Relaxed structures from a DFT study of F on O's site in amorphous In-Ga oxide (In:Ga = 1:5)

They can include metastable forms and reference structures, such as a clean host or a free molecule. Learned potentials proposed many of the starting structures, and made any amorphous part.

A periodic cell (FGa60In12O107, charge +1), relaxed in r2SCAN:
180
Lattice="12.9808 0 0 0 12.9808 0 0 0 12.9808" pbc="T T T"
Ga 1.046 10.454 0.036
O 6.402 9.886 0.065
O 12.812 11.851 0.079
O 10.576 8.346 0.499
O 8.411 0.705 0.646
Ga 0.656 7.368 0.588
O 4.523 2.098 0.783
O 2.478 7.346 0.762
O 0.361 1.749 0.935
O 2.115 3.68 0.86
O 12.272 4.304 0.891
Ga 5.737 6.127 1.035
O 9.124 10.858 1.027
O 7.653 3.797 1.064
O 5.101 7.881 1.167
Ga 12.654 0.109 1.417
In 10.761 2.828 1.643
Ga 3.837 3.594 1.61
In 10.72 6.515 1.62
Ga 5.071 0.364 1.737
O 10.906 0.641 1.745
Ga 7.656 2.032 1.672
Ga 10.119 9.523 1.841
Ga 5.83 9.8 1.822
O 1.53 10.309 1.753
Ga 9.415 12.535 1.792
O 7.337 6.227 1.962
O 12.752 6.897 2.089
Ga 0.643 3.409 2.198
O 4.58 5.229 2.199
Ga 3.451 8.031 2.179
O 5.951 11.705 2.24
O 10.062 4.791 2.504
O 4.065 9.781 2.452
O 3.443 12.887 2.594
O 6.33 1.366 2.726
Ga 2.837 11.124 2.826
Ga 8.064 4.637 2.855
O 11.042 10.68 2.893
O 8.93 2.544 2.98
O 9.811 8.009 3.002
O 0.359 12.543 2.992
O 7.066 9.566 3.235
O 11.986 2.906 3.308
O 3.625 3.111 3.39
O 1.039 4.845 3.463
O 8.658 12.215 3.478
O 1.348 2.159 3.607
In 7.697 7.568 3.61
In 0.027 10.466 3.571
O 2.572 7.484 3.698
Ga 6.995 11.464 3.719
Ga 2.975 1.297 3.834
O 6.466 3.946 3.788
Ga 0.807 6.847 3.77
Ga 5.128 5.227 4
O 12.693 8.419 4.208
O 8.413 5.712 4.318
O 1.974 10.472 4.32
In 12.664 0.995 4.383
In 11.266 4.548 4.368
O 5.78 6.915 4.433
Ga 6.197 2.259 4.474
Ga 2.349 4.004 4.534
Ga 10.934 8.089 4.6
Ga 9.324 1.961 4.712
O 10.623 0.734 4.867
O 4.652 1.356 4.905
In 10.163 11.591 4.871
O 3.704 5.206 5.187
O 2.627 12.972 5.198
O 10.943 6.383 5.316
O 12.232 11.584 5.287
O 6.224 12.033 5.324
O 7.683 1.602 5.424
O 10.07 9.462 5.408
O 9.763 3.606 5.583
O 1.043 6.282 5.62
Ga 4.45 12.588 5.686
O 8.033 7.75 5.907
In 2.965 7.116 5.963
O 2.378 2.911 6.085
Ga 2.221 10.433 6.12
O 12.285 3.985 6.234
Ga 6.231 7.256 6.22
In 8.94 5.764 6.283
O 3.992 10.832 6.291
O 0.282 1.147 6.362
O 5.857 3.052 6.483
Ga 8.597 9.423 6.569
O 8.814 11.361 6.556
Ga 4.081 2.56 6.746
O 1.679 8.77 6.712
O 4.695 8.046 6.79
Ga 1.955 0.452 6.893
Ga 0.029 5.56 6.942
O 6.772 9.765 6.998
Ga 7.025 11.696 7.04
O 6.857 5.755 7.136
Ga 12.584 11.645 7.058
O 4.039 0.689 7.319
Ga 7.528 1.994 7.261
Ga 0.598 2.738 7.346
Ga 10.632 3.412 7.3
O 1.424 11.669 7.292
O 9.429 1.963 7.646
Ga 4.933 9.785 7.559
O 12.1 9.933 7.735
Ga 0.21 8.477 7.821
O 7.041 0.376 8.019
Ga 5.893 4.418 7.963
O 10.083 5.102 7.973
O 12.227 6.852 8
O 1.022 4.426 8.114
O 4.097 3.82 8.203
O 2.796 6.554 8.158
O 11.431 12.496 8.18
O 9.208 9.159 8.343
O 1.772 1.592 8.435
O 11.955 2.605 8.394
O 5.58 11.379 8.405
O 7.147 3.199 8.663
Ga 10.247 0.783 8.808
Ga 2.659 4.833 8.792
In 10.456 10.736 8.844
O 3.566 9.506 8.922
Ga 4.603 12.842 8.882
Ga 10.94 6.155 9.377
Ga 2.804 7.896 9.371
O 0.99 8.438 9.534
O 9.153 12.334 9.464
O 2.976 12.35 9.639
O 5.762 5.325 9.723
Ga 8.241 8.526 9.715
Ga 7.346 12.952 9.873
O 9.001 6.776 10.043
Ga 1.767 0.713 10.058
O 6.561 7.959 10.104
Ga 11.944 2.879 10.208
O 5.462 0.531 10.325
Ga 3.013 10.641 10.306
O 10.536 1.737 10.39
Ga 7.265 6.119 10.439
Ga 7.098 2.953 10.461
O 11.523 4.75 10.543
O 0.075 0.525 10.629
O 2.888 4.852 10.646
O 11.434 7.587 10.62
O 11.636 10.517 10.638
Ga 12.756 8.979 10.826
O 7.928 1.417 10.942
Ga 4.665 4.58 11.01
O 3.505 7.578 11.069
O 7.239 11.539 11.072
O 7.881 4.467 11.16
O 1.467 10.568 11.246
O 5.423 2.957 11.257
O 9.025 9.127 11.265
O 0.387 3.19 11.366
O 4.412 10.347 11.441
Ga 12.092 12.188 11.375
O 2.718 1.491 11.531
Ga 10.013 7.629 11.83
In 5.314 8.456 11.819
Ga 9.499 1.283 11.946
Ga 4.596 1.399 11.918
In 9.021 11.031 11.963
O 10.367 12.608 12.024
Ga 12.628 4.746 12.107
Ga 5.758 11.384 12.121
O 0.858 6.134 12.171
Ga 2.779 6.215 12.152
F 6.774 6.681 12.298
Ga 1.504 2.375 12.614
O 4.488 5.44 12.644
O 9.947 2.926 12.722
Ga 8.834 4.417 12.706
O 9.812 5.97 12.749
O 0.134 8.861 12.654
O 5.064 12.844 12.91

A periodic cell (FGa60In12O107, charge +1), relaxed in HSE06:
180
Lattice="12.9808 0 0 0 12.9808 0 0 0 12.9808" pbc="T T T"
Ga 1.03 10.444 0.041
O 6.382 9.894 0.07
O 12.803 11.845 0.082
O 10.563 8.345 0.511
Ga 0.648 7.353 0.583
O 8.411 0.712 0.654
O 2.466 7.362 0.749
O 4.529 2.095 0.778
O 0.383 1.721 0.942
O 2.119 3.657 0.86
O 12.29 4.257 0.887
Ga 5.727 6.135 1.036
O 9.132 10.866 1.037
O 7.679 3.801 1.079
O 5.085 7.883 1.159
Ga 12.651 0.101 1.422
In 10.766 2.828 1.649
Ga 3.834 3.58 1.609
In 10.697 6.531 1.636
Ga 5.07 0.368 1.738
O 10.904 0.644 1.726
Ga 7.669 2.039 1.684
Ga 10.118 9.527 1.847
Ga 5.82 9.814 1.827
O 1.517 10.335 1.756
Ga 9.41 12.546 1.798
O 7.32 6.232 1.977
O 12.738 6.865 2.073
Ga 0.65 3.407 2.2
O 4.594 5.205 2.189
Ga 3.435 8.047 2.163
O 5.946 11.709 2.251
O 4.05 9.792 2.43
O 10.066 4.798 2.503
O 3.446 12.892 2.604
O 6.332 1.376 2.72
Ga 2.828 11.134 2.823
Ga 8.06 4.649 2.858
O 11.043 10.668 2.904
O 8.947 2.538 2.986
O 9.795 8.018 3.005
O 0.321 12.549 3.013
O 7.048 9.562 3.236
O 11.983 2.921 3.315
O 3.624 3.103 3.387
O 1.063 4.845 3.455
O 8.657 12.197 3.477
O 1.346 2.156 3.599
In 7.688 7.568 3.614
In 0.02 10.472 3.586
O 2.564 7.494 3.68
Ga 6.991 11.46 3.725
Ga 2.973 1.303 3.842
O 6.472 3.946 3.798
Ga 0.807 6.841 3.755
Ga 5.134 5.228 3.99
O 12.68 8.413 4.17
O 8.419 5.719 4.319
O 1.965 10.491 4.318
In 12.655 1.023 4.377
In 11.237 4.546 4.373
O 5.793 6.907 4.434
Ga 6.205 2.255 4.476
Ga 2.365 4.01 4.526
Ga 10.93 8.093 4.598
Ga 9.329 1.956 4.718
O 10.624 0.724 4.849
O 4.659 1.362 4.911
In 10.159 11.583 4.87
O 2.635 0.004 5.205
O 3.703 5.226 5.165
O 10.932 6.384 5.302
O 12.209 11.549 5.303
O 6.21 12.027 5.324
O 7.69 1.606 5.427
O 10.068 9.452 5.419
O 9.761 3.601 5.589
O 1.041 6.299 5.608
Ga 4.448 12.599 5.698
O 8.026 7.753 5.914
In 2.958 7.123 5.951
O 2.399 2.914 6.069
Ga 2.215 10.44 6.115
O 12.273 4.002 6.233
Ga 6.226 7.253 6.219
O 0.282 1.177 6.341
In 8.937 5.779 6.281
O 3.981 10.84 6.289
O 5.87 3.042 6.493
O 8.788 11.354 6.518
Ga 8.592 9.425 6.577
Ga 4.092 2.556 6.741
O 1.672 8.778 6.704
O 4.688 8.051 6.766
Ga 1.935 0.458 6.881
Ga 0.039 5.561 6.927
O 6.763 9.763 7.007
Ga 7.017 11.693 7.033
O 6.857 5.753 7.127
Ga 12.568 11.613 7.066
O 4.042 0.696 7.325
Ga 7.531 1.988 7.266
Ga 0.595 2.746 7.346
Ga 10.628 3.426 7.306
O 1.405 11.677 7.272
Ga 4.925 9.79 7.544
O 9.436 1.968 7.654
Ga 0.218 8.47 7.826
O 12.097 9.916 7.762
O 7.052 0.369 8.02
Ga 5.909 4.413 7.963
O 10.08 5.121 7.968
O 12.244 6.842 8
O 1.047 4.431 8.083
O 2.804 6.565 8.147
O 4.111 3.835 8.185
O 11.415 12.481 8.172
O 1.759 1.582 8.426
O 11.96 2.638 8.395
O 9.186 9.191 8.36
O 5.572 11.387 8.387
O 7.152 3.193 8.668
Ga 10.236 0.771 8.806
Ga 2.676 4.844 8.773
O 3.569 9.507 8.92
In 10.465 10.728 8.876
Ga 4.6 12.841 8.883
Ga 10.96 6.152 9.379
Ga 2.814 7.898 9.366
O 0.998 8.426 9.534
O 9.149 12.326 9.452
O 2.975 12.346 9.64
O 5.785 5.317 9.732
Ga 8.251 8.525 9.736
Ga 7.35 12.954 9.875
Ga 1.767 0.71 10.053
O 9.004 6.781 10.063
O 6.579 7.96 10.146
Ga 11.939 2.881 10.207
O 5.463 0.524 10.326
Ga 3.016 10.639 10.306
O 10.551 1.721 10.388
Ga 7.098 2.958 10.465
O 11.536 4.749 10.55
Ga 7.272 6.119 10.464
O 0.087 0.494 10.63
O 2.901 4.873 10.623
O 11.44 7.587 10.617
O 11.664 10.515 10.633
Ga 12.773 8.978 10.827
O 7.937 1.423 10.933
Ga 4.667 4.584 11.006
O 3.515 7.586 11.063
O 7.242 11.555 11.089
O 5.417 2.956 11.248
O 7.883 4.463 11.178
O 9.057 9.142 11.265
O 1.486 10.529 11.263
O 0.383 3.168 11.367
O 4.427 10.349 11.422
Ga 12.084 12.184 11.383
O 2.717 1.488 11.525
Ga 10.029 7.63 11.833
In 5.309 8.467 11.823
Ga 9.502 1.28 11.944
Ga 4.593 1.399 11.918
In 8.998 11.028 11.99
O 10.349 12.593 12.005
Ga 12.646 4.723 12.114
Ga 2.786 6.227 12.142
Ga 5.751 11.392 12.118
O 0.868 6.113 12.181
F 6.776 6.666 12.318
Ga 1.502 2.356 12.618
O 4.48 5.448 12.635
O 9.948 2.916 12.731
Ga 8.85 4.415 12.713
O 0.126 8.848 12.657
O 9.82 5.973 12.761
O 5.057 12.844 12.912

A periodic cell (FGa60In12O107, charge -1), relaxed in r2SCAN:
180
Lattice="12.9808 0 0 0 12.9808 0 0 0 12.9808" pbc="T T T"
O 6.485 9.918 0.073
Ga 0.876 10.32 0.085
O 12.777 11.81 0.086
O 9.901 8.495 0.438
Ga 0.365 7.189 0.546
O 2.292 7.538 0.649
O 8.329 0.698 0.66
O 4.585 2.111 0.79
O 0.505 1.637 0.949
O 2.124 3.662 0.869
O 12.332 4.095 0.908
O 7.486 3.785 1.136
Ga 5.707 6.139 1.057
O 5.043 7.905 1.122
In 9.955 6.421 1.236
O 8.999 10.942 1.173
Ga 12.656 0.09 1.423
In 10.717 2.874 1.641
Ga 3.828 3.587 1.602
Ga 5.039 0.367 1.735
O 10.901 0.654 1.685
Ga 7.567 2.032 1.674
Ga 5.801 9.808 1.813
O 1.431 10.26 1.779
Ga 9.373 12.627 1.839
O 7.306 6.26 2.008
Ga 9.947 9.544 1.953
Ga 3.308 8.111 2.063
Ga 0.632 3.343 2.181
O 4.565 5.222 2.21
O 12.735 6.953 2.217
O 5.924 11.706 2.225
O 3.998 9.838 2.336
O 10.048 4.797 2.589
O 3.412 12.898 2.596
O 6.296 1.313 2.782
Ga 2.763 11.15 2.789
Ga 8.038 4.583 2.908
O 11.01 10.665 2.898
O 8.88 2.515 2.97
O 9.717 7.961 2.972
O 0.321 12.509 3.014
O 7.015 9.579 3.245
O 11.95 2.819 3.316
O 3.603 3.091 3.382
O 0.964 4.777 3.496
O 8.627 12.266 3.519
O 1.337 2.13 3.644
O 2.585 7.501 3.649
In 12.968 10.44 3.613
Ga 0.793 6.909 3.74
In 7.636 7.574 3.674
Ga 6.971 11.497 3.711
O 6.423 3.915 3.82
Ga 2.965 1.294 3.852
Ga 5.101 5.205 4.006
In 11.393 4.591 4.284
O 12.676 8.472 4.344
O 1.97 10.483 4.303
In 12.645 0.988 4.399
O 8.297 5.694 4.358
Ga 6.205 2.229 4.511
Ga 2.305 3.966 4.533
O 5.716 6.9 4.476
Ga 10.904 8.054 4.525
Ga 9.351 1.984 4.698
O 10.611 0.715 4.86
In 10.153 11.589 4.874
O 4.628 1.384 4.963
O 3.671 5.171 5.176
O 2.622 12.959 5.212
O 10.92 6.376 5.282
O 10.004 9.444 5.31
O 12.216 11.571 5.324
O 6.203 12.08 5.312
O 7.716 1.615 5.436
O 9.832 3.613 5.531
O 1.067 6.302 5.579
Ga 4.437 12.593 5.712
In 3.009 7.119 5.885
O 8.007 7.751 5.924
O 2.387 2.888 6.104
Ga 2.226 10.44 6.098
O 12.341 3.969 6.2
In 8.985 5.759 6.257
Ga 6.231 7.21 6.255
O 3.996 10.834 6.285
O 0.271 1.146 6.376
O 5.891 3.028 6.517
O 8.797 11.387 6.499
O 1.735 8.759 6.65
Ga 8.598 9.444 6.551
Ga 4.103 2.535 6.746
O 4.72 8.06 6.798
Ga 1.926 0.432 6.903
Ga 0.085 5.534 6.901
O 6.775 9.831 6.944
Ga 7.043 11.744 7.021
Ga 12.554 11.575 7.103
O 6.87 5.727 7.15
Ga 7.555 2.019 7.273
Ga 10.666 3.419 7.252
O 1.413 11.643 7.293
O 4.011 0.664 7.352
Ga 0.608 2.732 7.358
Ga 4.977 9.809 7.531
O 9.457 1.973 7.637
Ga 0.241 8.427 7.721
O 12.115 9.874 7.766
O 10.114 5.098 7.913
O 12.264 6.824 7.916
O 7.021 0.409 8.008
Ga 5.917 4.408 8.002
O 1.063 4.421 8.099
O 2.917 6.498 8.074
O 4.136 3.778 8.214
O 11.439 12.451 8.236
O 9.24 9.17 8.274
O 11.961 2.631 8.395
O 5.588 11.404 8.41
O 1.759 1.555 8.455
O 7.188 3.214 8.696
Ga 10.248 0.765 8.797
Ga 2.702 4.809 8.776
O 3.68 9.495 8.931
Ga 4.572 12.823 8.919
In 10.478 10.672 9.027
Ga 10.932 6.217 9.33
Ga 2.967 7.838 9.281
O 1.177 8.4 9.367
O 9.12 12.347 9.389
O 5.816 5.384 9.739
O 2.953 12.293 9.727
Ga 8.508 8.494 9.782
O 9.098 6.731 9.92
Ga 7.357 12.955 9.854
Ga 1.782 0.729 10.098
Ga 11.883 2.973 10.204
O 6.805 8.011 10.247
O 5.44 0.545 10.339
O 11.6 7.851 10.271
Ga 3.076 10.564 10.338
O 10.574 1.697 10.405
Ga 7.378 6.125 10.433
Ga 7.136 2.983 10.5
O 11.445 4.812 10.489
O 11.981 10.671 10.516
O 2.94 4.875 10.601
Ga 0.092 9.152 10.619
O 0.14 0.581 10.784
O 7.922 1.413 10.933
O 9.558 9.474 10.943
Ga 4.696 4.643 11.024
O 3.622 7.553 11.008
O 7.21 11.562 11.079
O 7.918 4.488 11.198
O 5.443 3.001 11.264
O 0.283 3.293 11.386
O 1.592 10.224 11.359
Ga 12.039 12.281 11.414
O 2.726 1.592 11.507
O 4.455 10.307 11.486
In 5.396 8.434 11.832
Ga 4.588 1.446 11.917
Ga 10.914 8.145 11.942
Ga 9.48 1.27 11.953
O 10.275 12.541 12.003
O 0.957 6.049 12.143
In 8.848 10.953 12.143
Ga 5.742 11.41 12.138
Ga 12.456 4.894 12.165
Ga 2.776 6.296 12.156
F 6.73 6.64 12.343
Ga 1.427 2.45 12.564
O 12.763 8.837 12.573
O 4.441 5.46 12.675
O 9.818 2.909 12.753
Ga 8.773 4.523 12.843
O 11.533 6.522 12.773
O 4.982 12.842 12.906

A periodic cell (FGa60In12O107, charge -1), relaxed in HSE06:
180
Lattice="12.9808 0 0 0 12.9808 0 0 0 12.9808" pbc="T T T"
O 6.437 9.908 0.092
Ga 0.881 10.322 0.079
O 12.786 11.813 0.082
Ga 0.376 7.182 0.541
O 9.944 8.462 0.454
O 2.288 7.554 0.641
O 8.343 0.698 0.664
O 4.58 2.1 0.79
O 0.495 1.624 0.941
O 2.125 3.634 0.873
O 12.336 4.078 0.91
Ga 5.688 6.141 1.061
O 5.02 7.897 1.133
O 9.037 10.939 1.123
O 7.503 3.771 1.153
In 9.988 6.408 1.232
Ga 12.651 0.085 1.427
Ga 3.821 3.565 1.609
Ga 5.035 0.365 1.739
O 10.901 0.652 1.694
Ga 7.59 2.022 1.69
In 10.728 2.868 1.653
Ga 5.779 9.806 1.83
O 1.422 10.283 1.774
Ga 9.378 12.615 1.834
Ga 9.946 9.537 1.941
O 7.276 6.246 2.025
Ga 3.297 8.113 2.062
Ga 0.641 3.354 2.191
O 4.569 5.193 2.205
O 12.745 6.927 2.204
O 5.91 11.702 2.241
O 3.981 9.835 2.341
O 10.039 4.791 2.588
O 3.41 12.895 2.603
O 6.298 1.315 2.774
Ga 2.753 11.152 2.79
Ga 8.027 4.593 2.905
O 10.998 10.645 2.905
O 8.897 2.499 2.981
O 9.701 7.965 2.972
O 0.281 12.509 3.029
O 7 9.568 3.247
O 11.949 2.848 3.331
O 3.603 3.074 3.385
O 1.018 4.777 3.481
O 8.627 12.224 3.503
O 1.328 2.113 3.62
O 2.577 7.506 3.645
In 12.953 10.442 3.621
Ga 0.794 6.894 3.727
In 7.638 7.566 3.669
Ga 6.964 11.482 3.716
O 6.428 3.911 3.834
Ga 2.957 1.293 3.858
Ga 5.112 5.208 3.997
In 11.324 4.583 4.305
O 12.659 8.465 4.305
O 1.949 10.504 4.303
In 12.631 1.01 4.385
O 8.307 5.694 4.36
Ga 6.21 2.22 4.509
Ga 2.335 3.979 4.528
O 5.734 6.895 4.468
Ga 10.894 8.057 4.518
Ga 9.348 1.966 4.707
O 10.608 0.699 4.847
In 10.143 11.574 4.872
O 4.636 1.379 4.964
O 3.681 5.193 5.163
O 2.63 12.969 5.22
O 10.901 6.379 5.278
O 9.997 9.432 5.326
O 12.189 11.536 5.337
O 6.195 12.063 5.317
O 7.714 1.606 5.442
O 9.815 3.595 5.546
O 1.062 6.312 5.57
Ga 4.437 12.599 5.723
In 2.994 7.127 5.879
O 7.998 7.749 5.931
O 2.406 2.887 6.081
Ga 2.215 10.447 6.093
O 12.319 3.986 6.197
Ga 6.221 7.21 6.246
In 8.968 5.774 6.262
O 3.981 10.839 6.281
O 0.27 1.171 6.352
O 5.901 3.011 6.529
O 8.784 11.375 6.489
O 1.719 8.768 6.644
Ga 8.592 9.438 6.565
Ga 4.111 2.53 6.741
O 4.708 8.064 6.769
Ga 1.909 0.44 6.888
Ga 0.08 5.539 6.886
O 6.768 9.82 6.957
Ga 7.037 11.732 7.022
O 6.858 5.726 7.138
Ga 12.539 11.56 7.105
Ga 7.553 2.006 7.281
Ga 0.602 2.742 7.344
Ga 10.655 3.428 7.261
O 1.393 11.655 7.274
O 4.021 0.671 7.355
Ga 4.964 9.81 7.516
O 9.458 1.971 7.65
Ga 0.243 8.423 7.732
O 12.118 9.869 7.793
O 10.103 5.112 7.904
O 12.272 6.82 7.918
O 7.047 0.392 8.021
Ga 5.928 4.401 7.999
O 1.084 4.426 8.059
O 2.916 6.518 8.069
O 4.143 3.796 8.19
O 11.418 12.444 8.226
O 9.22 9.197 8.3
O 1.753 1.555 8.435
O 11.968 2.66 8.389
O 5.579 11.409 8.389
O 7.187 3.206 8.702
Ga 10.239 0.759 8.808
Ga 2.712 4.824 8.753
O 3.674 9.499 8.924
Ga 4.58 12.827 8.916
In 10.483 10.672 9.031
Ga 10.935 6.219 9.331
Ga 2.966 7.846 9.284
O 1.176 8.402 9.374
O 9.13 12.341 9.43
O 5.837 5.372 9.748
O 2.961 12.301 9.719
Ga 8.519 8.495 9.809
O 9.099 6.731 9.921
Ga 7.357 12.965 9.872
Ga 1.796 0.74 10.082
Ga 11.889 2.986 10.195
O 5.446 0.55 10.336
O 11.597 7.858 10.271
O 6.82 8.008 10.282
Ga 3.082 10.574 10.332
O 10.579 1.716 10.395
Ga 7.131 2.995 10.507
O 11.464 4.82 10.483
Ga 7.384 6.127 10.454
O 11.975 10.678 10.523
O 2.952 4.897 10.572
Ga 0.092 9.165 10.616
O 0.157 0.574 10.76
O 7.932 1.429 10.934
Ga 4.694 4.646 11.019
O 3.629 7.566 11.008
O 9.561 9.474 10.969
O 7.217 11.582 11.111
O 7.918 4.49 11.219
O 5.436 3.003 11.263
O 0.279 3.283 11.39
O 1.596 10.238 11.354
Ga 12.065 12.289 11.412
O 2.725 1.593 11.503
O 4.473 10.314 11.455
In 5.395 8.443 11.837
Ga 9.493 1.298 11.948
Ga 4.586 1.445 11.92
Ga 10.935 8.137 11.948
O 10.31 12.584 12.001
In 8.902 11.018 12.097
Ga 12.472 4.884 12.171
O 0.977 6.028 12.161
Ga 2.785 6.31 12.152
Ga 5.745 11.404 12.156
F 6.719 6.636 12.36
Ga 1.419 2.435 12.569
O 12.78 8.834 12.562
O 4.431 5.466 12.665
O 9.825 2.916 12.772
O 11.555 6.511 12.765
Ga 8.771 4.521 12.865
O 4.986 12.841 12.909
